Relaxed point defects in Sc5TiN6 (C2/m)

Each is one defect in a periodic cell, named by the atoms that it adds and removes. Nearby atoms may have rearranged, and its site needn't be the most stable one. Unless it was free, the lattice is the bulk crystal's, which may come from another functional.

One interstitial N atom (N37Sc30Ti6), relaxed in r2SCAN with the lattice free:
73
Lattice="0.0464 9.4947 0.0638 8.1553 -4.7072 -0.0009 3.5956 -0.0516 -10.2921" pbc="T T T"
Sc 6.36 4.731 -10.247
Sc 9.171 3.341 -10.124
N 9.993 -1.504 -8.975
N 7.206 0.003 -9.002
N 4.578 1.529 -8.984
N 4.495 4.729 -8.954
N 10.062 1.544 -8.87
N 7.307 3.282 -8.862
N 9.992 4.829 -8.873
N 7.299 6.284 -8.921
N 4.595 7.94 -8.924
Sc 8.153 -1.569 -7.723
Ti 5.441 -0.011 -7.727
Ti 10.882 0.042 -7.711
Sc 2.724 1.577 -7.717
Sc 8.174 1.602 -7.685
Sc 5.453 3.157 -7.69
Sc 5.467 6.324 -7.678
Sc 2.769 7.898 -7.65
Ti 8.148 4.766 -7.645
N 9.018 -3.191 -6.475
N 6.316 -1.54 -6.486
N 3.683 -0.014 -6.485
N 9.12 0.015 -6.451
N 6.329 1.535 -6.451
N 3.618 3.2 -6.441
N 9.054 3.222 -6.412
N 6.423 4.752 -6.411
N 3.63 6.262 -6.416
Sc 7.235 -3.163 -5.158
Sc 4.53 1.548 -5.15
Sc 7.243 -0.001 -5.142
Sc 9.984 1.584 -5.116
Sc 1.823 3.141 -5.132
Sc 7.262 3.169 -5.099
Sc 4.555 4.728 -5.106
Sc 9.982 4.767 -5.117
Sc 4.582 7.891 -5.118
N 5.398 -0.058 -3.913
N 2.69 1.504 -3.916
N 8.192 -1.51 -3.818
N 8.185 1.542 -3.788
N 5.471 3.189 -3.779
N 2.688 4.718 -3.793
N 8.126 4.764 -3.784
N 5.506 6.275 -3.784
N 2.746 7.887 -3.832
Ti 3.547 -0.136 -2.699
Sc 9.065 -3.14 -2.592
Sc 6.343 -1.567 -2.588
Ti 9.076 0.029 -2.566
Sc 6.343 1.608 -2.53
Sc 3.662 3.159 -2.531
Sc 9.068 3.184 -2.527
Ti 6.405 4.803 -2.502
Sc 3.667 6.303 -2.525
N 4.278 1.131 -1.672
N 7.236 -3.166 -1.337
N 4.502 -1.601 -1.34
N 1.805 -0.046 -1.342
N 7.295 0.046 -1.297
N 1.837 3.198 -1.295
N 7.303 3.3 -1.263
N 4.646 4.832 -1.259
N 1.815 6.274 -1.277
N 4.792 2.01 -0.883
Sc 5.445 -3.084 -0.016
Sc 2.725 -1.565 -0.025
Sc 0.054 0.032 -0.015
Sc 5.458 0.059 0.004
Sc 2.757 1.595 -0.011
Sc 0.038 3.196 0.012
Sc 0.048 6.345 0.041
